Relaxed structures from a DFT study of C on Si's site at the 30° Shockley partial in Si (Fd-3m)

They can include metastable forms and reference structures, such as a clean host or a free molecule. Learned potentials proposed many of the starting structures, and made any amorphous part.

The defect in the perfect supercell (CSi575, charge -2), relaxed in r2SCAN:
576
Lattice="20.0042 -18.8602 0 20.0042 18.8602 0 0 0 15.3993" pbc="T T T"
Si 20.004 -16.504 0
Si 22.228 -15.714 0
Si 15.559 -13.367 0
Si 22.233 -13.356 0
Si 17.782 -12.577 0.001
Si 24.457 -12.566 -0.001
Si 11.114 -10.219 0.001
Si 17.784 -10.218 0.001
Si 13.337 -9.432 0.001
Si 20.008 -9.429 0.001
Si 13.337 -7.073 0.002
Si 20.013 -7.071 0.001
Si 8.888 -6.288 0.002
Si 15.561 -6.286 0.002
Si 22.239 -6.286 0
Si 8.89 -3.93 0.002
Si 15.56 -3.928 0.002
Si 22.231 -3.928 0.001
Si 28.903 -3.935 0.005
Si 4.444 -3.144 0.001
Si 11.113 -3.143 0.002
Si 17.782 -3.14 0.002
Si 24.455 -3.144 0
Si 4.445 -0.785 0.001
Si 11.113 -0.785 0.002
Si 17.78 -0.781 0.002
Si 24.451 -0.786 0.001
Si 37.781 -0.791 -0.001
Si 6.668 0.003 0.001
Si 13.336 0.002 0.002
Si 20.004 0.003 0.002
Si 26.675 -0.004 0
Si 6.67 2.362 0.001
Si 13.335 2.361 0.002
Si 20.002 2.361 0.002
Si 26.673 2.353 0
Si 8.891 3.15 0
Si 22.225 3.145 0.001
Si 28.898 3.132 -0.001
Si 35.56 3.133 -0.001
Si 15.555 3.153 0.003
Si 8.895 5.509 0
Si 15.553 5.512 0.001
Si 22.224 5.503 0.001
Si 28.897 5.492 0.001
Si 11.115 6.292 -0.001
Si 17.777 6.293 0
Si 24.448 6.286 0.001
Si 31.118 6.282 0.001
Si 24.446 8.644 0.001
Si 19.997 9.433 0
Si 26.671 9.427 0.001
Si 19.993 11.79 0
Si 26.668 11.785 0.001
Si 22.218 12.574 0.002
Si 22.225 14.931 0.001
Si 20 18.859 -0.001
Si 32.225 -6.283 1.833
Si 18.893 -15.717 1.925
Si 18.896 -13.359 1.925
Si 25.564 -13.356 1.925
Si 14.448 -12.579 1.925
Si 21.12 -12.571 1.925
Si 14.449 -10.219 1.926
Si 21.124 -10.212 1.924
Si 27.791 -10.211 1.924
Si 10.002 -9.433 1.926
Si 16.673 -9.431 1.926
Si 23.349 -9.426 1.923
Si 10.001 -7.074 1.927
Si 16.675 -7.072 1.926
Si 23.37 -7.069 1.915
Si 30.01 -7.063 1.923
Si 12.225 -6.288 1.927
Si 18.899 -6.284 1.926
Si 25.605 -6.287 1.904
Si 5.555 -3.93 1.927
Si 12.225 -3.929 1.927
Si 18.895 -3.925 1.927
Si 25.569 -3.931 1.923
Si 32.222 -3.935 1.923
Si 34.447 -3.15 1.919
Si 7.778 -3.143 1.926
Si 14.448 -3.142 1.927
Si 21.118 -3.142 1.926
Si 27.788 -3.146 1.925
Si 1.107 -0.788 1.924
Si 7.779 -0.784 1.926
Si 14.447 -0.783 1.927
Si 21.116 -0.784 1.927
Si 27.788 -0.792 1.923
Si 34.451 -0.793 1.924
Si 3.331 -0.001 1.925
Si 10.002 0.004 1.926
Si 16.669 0.006 1.928
Si 23.339 0 1.926
Si 30.022 -0.043 1.903
Si 36.672 -0.004 1.924
Si 30.015 2.326 1.913
Si 3.334 2.358 1.925
Si 10.002 2.363 1.925
Si 16.666 2.366 1.928
Si 23.337 2.358 1.927
Si 36.675 2.354 1.925
Si 5.557 3.146 1.925
Si 18.89 3.148 1.927
Si 25.561 3.141 1.925
Si 32.23 3.132 1.922
Si 12.225 3.151 1.926
Si 12.223 5.51 1.924
Si 18.888 5.507 1.926
Si 25.56 5.499 1.926
Si 32.23 5.492 1.924
Si 7.782 6.292 1.925
Si 14.431 6.332 1.906
Si 21.112 6.289 1.926
Si 27.785 6.281 1.926
Si 21.109 8.647 1.925
Si 27.783 8.64 1.926
Si 14.42 8.706 1.89
Si 10.007 9.439 1.919
Si 16.654 9.442 1.917
Si 23.333 9.43 1.926
Si 16.601 11.794 1.888
Si 23.33 11.788 1.927
Si 18.845 12.574 1.904
Si 25.555 12.571 1.927
Si 18.884 14.93 1.923
Si 21.109 15.714 1.924
Si 20.011 -9.428 3.85
Si 26.678 -9.428 3.85
Si 20.019 -7.07 3.847
Si 26.681 -7.071 3.85
Si 22.247 -6.286 3.843
Si 22.232 -3.928 3.85
Si 35.557 -3.929 3.847
Si 24.455 -3.146 3.849
Si 24.453 -0.788 3.849
Si 31.12 -0.794 3.849
Si 26.677 -0.003 3.848
Si 33.341 -0.005 3.849
Si 26.675 2.354 3.849
Si 33.342 2.353 3.85
Si 28.903 3.124 3.842
Si 15.551 3.167 3.845
Si 15.544 5.532 3.838
Si 28.899 5.486 3.846
Si 11.112 6.293 3.85
Si 17.772 6.297 3.847
Si 31.119 6.28 3.85
Si 11.111 8.651 3.848
Si 17.767 8.655 3.845
Si 13.33 9.444 3.843
Si 19.991 9.435 3.847
Si 13.325 11.796 3.806
Si 19.969 11.791 3.837
Si 15.544 12.575 3.843
Si 22.202 12.573 3.844
Si 22.22 14.93 3.85
Si 17.776 15.716 3.849
Si 20.004 -16.503 3.85
Si 22.227 -15.716 3.851
Si 15.561 -13.361 3.85
Si 22.229 -13.358 3.851
Si 17.785 -12.573 3.85
Si 24.452 -12.571 3.85
Si 11.115 -10.22 3.85
Si 17.787 -10.215 3.85
Si 24.455 -10.213 3.85
Si 13.338 -9.433 3.851
Si 13.339 -7.074 3.852
Si 8.886 -6.288 3.852
Si 15.564 -6.286 3.852
Si 28.901 -6.285 3.851
Si 8.889 -3.93 3.851
Si 15.561 -3.928 3.852
Si 28.895 -3.929 3.852
Si 4.44 -3.145 3.85
Si 11.113 -3.142 3.851
Si 17.783 -3.138 3.853
Si 31.118 -3.149 3.851
Si 4.442 -0.787 3.85
Si 11.113 -0.783 3.851
Si 17.78 -0.778 3.854
Si 37.784 -0.787 3.85
Si -0.002 -0.001 3.85
Si 6.666 0 3.85
Si 13.335 0.005 3.851
Si 20.004 0.004 3.853
Si 6.667 2.359 3.851
Si 13.334 2.364 3.851
Si 20.001 2.362 3.852
Si 8.89 3.146 3.851
Si 22.226 3.145 3.852
Si 35.564 3.141 3.85
Si 8.891 5.504 3.851
Si 22.223 5.504 3.852
Si 24.447 6.286 3.852
Si 24.444 8.644 3.852
Si 26.67 9.425 3.852
Si 26.666 11.784 3.853
Si 18.893 -15.717 5.776
Si 18.895 -13.359 5.776
Si 25.562 -13.358 5.776
Si 14.45 -12.575 5.776
Si 21.118 -12.572 5.776
Si 14.451 -10.217 5.776
Si 21.121 -10.214 5.776
Si 27.786 -10.214 5.776
Si 16.675 -9.43 5.776
Si 23.344 -9.428 5.776
Si 10.001 -7.075 5.776
Si 16.681 -7.071 5.777
Si 23.347 -7.07 5.776
Si 30.009 -7.07 5.776
Si 12.225 -6.288 5.776
Si 18.908 -6.285 5.777
Si 25.568 -6.286 5.776
Si 32.229 -6.286 5.776
Si 5.552 -3.931 5.776
Si 12.225 -3.928 5.776
Si 18.897 -3.927 5.777
Si 25.563 -3.929 5.776
Si 32.228 -3.932 5.776
Si 7.776 -3.145 5.776
Si 14.448 -3.141 5.776
Si 21.12 -3.143 5.776
Si 27.784 -3.143 5.776
Si 34.45 -3.145 5.776
Si 1.109 -0.787 5.776
Si 7.777 -0.786 5.776
Si 14.447 -0.781 5.776
Si 21.118 -0.785 5.776
Si 27.785 -0.787 5.776
Si 34.452 -0.788 5.776
Si 3.332 -0.001 5.776
Si 10 0.002 5.776
Si 16.666 0.016 5.777
Si 23.343 -0.002 5.776
Si 30.009 -0.006 5.775
Si 36.674 -0.001 5.776
Si 30.009 2.35 5.776
Si 3.334 2.358 5.776
Si 10.001 2.36 5.776
Si 16.66 2.381 5.777
Si 23.34 2.357 5.776
Si 36.675 2.357 5.776
Si 5.556 3.144 5.776
Si 12.222 3.15 5.776
Si 25.564 3.14 5.776
Si 32.231 3.138 5.776
Si 18.888 3.153 5.776
Si 12.221 5.508 5.776
Si 18.882 5.511 5.776
Si 25.561 5.498 5.776
Si 32.231 5.497 5.776
Si 7.78 6.289 5.776
Si 14.44 6.303 5.776
Si 21.107 6.292 5.776
Si 27.788 6.272 5.775
Si 27.785 8.634 5.775
Si 14.439 8.66 5.776
Si 21.102 8.651 5.776
Si 10.003 9.433 5.776
Si 16.662 9.436 5.776
Si 23.328 9.431 5.775
Si 30.006 9.426 5.776
Si 16.652 11.791 5.776
Si 23.314 11.789 5.775
Si 18.876 12.574 5.776
Si 25.544 12.571 5.775
Si 18.885 14.932 5.776
Si 21.109 15.716 5.775
Si 20.004 -16.503 7.701
Si 22.227 -15.716 7.701
Si 15.561 -13.361 7.702
Si 22.229 -13.358 7.702
Si 17.785 -12.573 7.702
Si 24.452 -12.571 7.702
Si 11.115 -10.22 7.701
Si 17.787 -10.215 7.702
Si 24.455 -10.214 7.702
Si 13.338 -9.433 7.701
Si 20.011 -9.428 7.703
Si 26.678 -9.428 7.702
Si 13.339 -7.074 7.7
Si 20.02 -7.07 7.706
Si 26.682 -7.071 7.703
Si 8.886 -6.289 7.699
Si 15.564 -6.286 7.7
Si 22.248 -6.286 7.71
Si 28.901 -6.284 7.701
Si 8.889 -3.93 7.7
Si 15.561 -3.928 7.701
Si 22.232 -3.928 7.703
Si 28.896 -3.929 7.699
Si 35.557 -3.929 7.704
Si 4.44 -3.145 7.701
Si 11.113 -3.142 7.701
Si 17.783 -3.139 7.7
Si 24.455 -3.145 7.704
Si 31.118 -3.149 7.7
Si 4.442 -0.787 7.701
Si 11.113 -0.783 7.701
Si 17.78 -0.778 7.699
Si 24.454 -0.787 7.703
Si 31.121 -0.794 7.702
Si 37.784 -0.787 7.701
Si -0.002 -0.001 7.701
Si 6.666 0 7.701
Si 13.335 0.005 7.701
Si 20.004 0.004 7.7
Si 26.677 -0.003 7.703
Si 33.342 -0.005 7.702
Si 6.667 2.359 7.701
Si 13.334 2.365 7.702
Si 20.001 2.362 7.7
Si 26.674 2.354 7.702
Si 33.342 2.353 7.702
Si 8.89 3.146 7.701
Si 22.226 3.145 7.699
Si 28.902 3.125 7.709
Si 35.564 3.141 7.701
Si 15.55 3.168 7.708
Si 8.891 5.504 7.702
Si 15.543 5.533 7.714
Si 22.223 5.504 7.699
Si 28.899 5.487 7.705
Si 11.112 6.293 7.702
Si 17.773 6.297 7.704
Si 24.447 6.286 7.7
Si 31.119 6.28 7.702
Si 24.444 8.644 7.699
Si 11.111 8.651 7.704
Si 17.767 8.655 7.706
Si 13.33 9.444 7.708
Si 19.991 9.435 7.704
Si 26.67 9.425 7.699
Si 13.325 11.796 7.746
Si 19.971 11.792 7.713
Si 26.665 11.784 7.697
Si 15.545 12.575 7.708
Si 22.203 12.573 7.706
Si 22.22 14.93 7.701
Si 17.775 15.716 7.702
Si 18.893 -15.717 9.627
Si 18.897 -13.359 9.627
Si 25.564 -13.356 9.627
Si 14.448 -12.579 9.627
Si 21.12 -12.571 9.627
Si 14.449 -10.219 9.626
Si 21.124 -10.212 9.628
Si 27.791 -10.211 9.628
Si 10.001 -9.433 9.625
Si 16.673 -9.431 9.626
Si 23.349 -9.426 9.63
Si 10 -7.074 9.624
Si 16.675 -7.072 9.626
Si 23.371 -7.069 9.639
Si 30.011 -7.063 9.628
Si 12.225 -6.288 9.625
Si 18.899 -6.285 9.627
Si 25.607 -6.286 9.649
Si 5.555 -3.93 9.625
Si 12.225 -3.929 9.626
Si 18.895 -3.926 9.626
Si 25.569 -3.93 9.629
Si 32.223 -3.935 9.628
Si 34.447 -3.15 9.632
Si 7.778 -3.143 9.625
Si 14.448 -3.142 9.625
Si 21.118 -3.142 9.627
Si 27.789 -3.146 9.626
Si 1.107 -0.788 9.627
Si 7.779 -0.784 9.626
Si 14.447 -0.783 9.625
Si 21.116 -0.783 9.626
Si 27.789 -0.792 9.629
Si 34.451 -0.794 9.627
Si 3.331 -0.001 9.626
Si 10.002 0.004 9.626
Si 16.669 0.006 9.625
Si 23.339 0 9.626
Si 30.022 -0.042 9.648
Si 36.672 -0.004 9.626
Si 30.015 2.327 9.637
Si 3.334 2.358 9.627
Si 10.002 2.363 9.627
Si 16.666 2.366 9.625
Si 23.337 2.358 9.625
Si 36.675 2.354 9.626
Si 5.557 3.145 9.627
Si 18.89 3.149 9.625
Si 25.561 3.141 9.626
Si 32.23 3.132 9.629
Si 12.225 3.151 9.627
Si 12.223 5.511 9.629
Si 18.888 5.507 9.626
Si 25.56 5.499 9.625
Si 32.23 5.492 9.627
Si 7.782 6.291 9.627
Si 14.431 6.333 9.647
Si 21.112 6.289 9.625
Si 27.784 6.281 9.626
Si 21.109 8.647 9.626
Si 27.783 8.64 9.625
Si 10.007 9.438 9.632
Si 16.654 9.442 9.634
Si 23.333 9.43 9.625
Si 23.33 11.788 9.624
Si 18.846 12.574 9.645
Si 25.555 12.571 9.624
Si 18.884 14.93 9.628
Si 21.109 15.714 9.626
Si 32.225 -6.283 9.719
Si 14.419 8.708 9.663
Si 16.604 11.794 9.662
Si 8.888 -6.288 11.55
Si 28.904 -3.934 11.547
Si 15.555 3.152 11.55
Si 24.446 8.644 11.55
Si 26.671 9.427 11.55
Si 26.668 11.785 11.55
Si 22.218 12.574 11.549
Si 22.225 14.931 11.55
Si 20.004 -16.504 11.552
Si 22.228 -15.714 11.552
Si 15.559 -13.366 11.552
Si 22.233 -13.356 11.553
Si 17.782 -12.577 11.551
Si 24.457 -12.566 11.553
Si 11.114 -10.219 11.55
Si 17.784 -10.218 11.552
Si 24.463 -10.209 11.554
Si 13.337 -9.432 11.55
Si 20.008 -9.429 11.551
Si 26.689 -9.42 11.556
Si 13.337 -7.073 11.55
Si 20.013 -7.071 11.551
Si 26.743 -7.068 11.583
Si 15.561 -6.286 11.551
Si 22.239 -6.286 11.553
Si 28.994 -6.282 11.599
Si 8.89 -3.93 11.55
Si 15.56 -3.928 11.551
Si 22.231 -3.928 11.552
Si 35.561 -3.934 11.557
Si 31.147 -3.235 11.598
Si 4.444 -3.144 11.55
Si 11.113 -3.143 11.55
Si 17.782 -3.14 11.551
Si 24.455 -3.144 11.552
Si 31.137 -0.852 11.581
Si 4.445 -0.785 11.551
Si 11.113 -0.785 11.551
Si 17.78 -0.781 11.551
Si 24.451 -0.786 11.551
Si 37.782 -0.791 11.552
Si 6.668 0.003 11.551
Si 13.335 0.002 11.55
Si 20.004 0.003 11.551
Si 26.675 -0.004 11.552
Si 33.338 -0.019 11.555
Si 33.339 2.343 11.554
Si 6.67 2.362 11.551
Si 13.335 2.361 11.55
Si 20.002 2.361 11.55
Si 26.673 2.354 11.551
Si 8.891 3.15 11.552
Si 22.226 3.145 11.55
Si 28.899 3.131 11.552
Si 35.56 3.133 11.552
Si 8.894 5.509 11.552
Si 15.553 5.512 11.551
Si 22.224 5.503 11.55
Si 28.897 5.492 11.55
Si 11.115 6.293 11.553
Si 17.777 6.293 11.551
Si 24.448 6.286 11.55
Si 31.118 6.282 11.55
Si 11.117 8.65 11.558
Si 17.773 8.651 11.553
Si 19.997 9.433 11.551
Si 13.301 9.517 11.607
Si 19.993 11.79 11.55
Si 15.468 12.578 11.605
Si 17.778 15.715 11.552
Si 20.001 18.859 11.552
Si 13.174 11.905 11.827
Si 18.881 -15.732 13.475
Si 18.889 -13.37 13.476
Si 25.584 -13.333 13.476
Si 14.448 -12.577 13.475
Si 21.114 -12.577 13.476
Si 14.449 -10.218 13.476
Si 21.119 -10.217 13.476
Si 27.834 -10.156 13.476
Si 10.002 -9.433 13.475
Si 16.672 -9.431 13.476
Si 23.343 -9.429 13.476
Si 30.075 -9.344 13.476
Si 10.001 -7.074 13.475
Si 16.674 -7.072 13.476
Si 23.354 -7.072 13.476
Si 30.332 -6.956 13.477
Si 12.225 -6.288 13.476
Si 18.899 -6.285 13.476
Si 25.581 -6.287 13.476
C 32.228 -6.286 13.476
Si 32.228 -4.274 13.475
Si 5.555 -3.93 13.475
Si 12.225 -3.929 13.476
Si 18.895 -3.926 13.476
Si 25.569 -3.93 13.476
Si 27.794 -3.151 13.475
Si 34.394 -3.236 13.475
Si 7.778 -3.144 13.475
Si 14.448 -3.142 13.476
Si 21.118 -3.142 13.476
Si 34.414 -0.852 13.475
Si 1.114 -0.782 13.475
Si 7.779 -0.786 13.476
Si 14.447 -0.783 13.476
Si 21.116 -0.784 13.476
Si 27.787 -0.794 13.475
Si 3.338 0.007 13.475
Si 10.001 0.001 13.476
Si 16.669 0.006 13.476
Si 23.339 0 13.476
Si 30.013 -0.02 13.475
Si 36.646 -0.04 13.475
Si 30.011 2.342 13.475
Si 36.66 2.328 13.475
Si 3.343 2.368 13.476
Si 10.002 2.36 13.476
Si 16.666 2.366 13.476
Si 23.337 2.358 13.475
Si 12.224 3.145 13.476
Si 18.89 3.148 13.476
Si 25.561 3.141 13.475
Si 32.229 3.136 13.475
Si 5.568 3.162 13.476
Si 12.224 5.502 13.476
Si 18.889 5.506 13.475
Si 25.56 5.499 13.475
Si 32.23 5.495 13.475
Si 7.808 6.329 13.476
Si 14.443 6.294 13.476
Si 21.112 6.289 13.475
Si 27.785 6.28 13.475
Si 21.11 8.647 13.475
Si 27.783 8.64 13.475
Si 14.436 8.651 13.476
Si 16.659 9.439 13.475
Si 23.334 9.43 13.475
Si 16.662 11.798 13.475
Si 23.33 11.788 13.475
Si 18.886 12.577 13.475
Si 25.555 12.571 13.475
Si 18.893 14.934 13.475
Si 21.116 15.72 13.475
Si 13.173 11.903 15.124
Si 13.302 9.516 15.345
Si 15.466 12.579 15.343
Si 24.463 -10.209 15.397
Si 26.689 -9.42 15.395
Si 26.741 -7.068 15.37
Si 28.991 -6.283 15.353
Si 35.561 -3.934 15.393
Si 31.147 -3.237 15.352
Si 31.137 -0.854 15.368
Si 33.338 -0.019 15.395
Si 33.339 2.342 15.397
Si 11.118 8.649 15.393
Si 17.773 8.651 15.397
Si 17.778 15.715 15.397
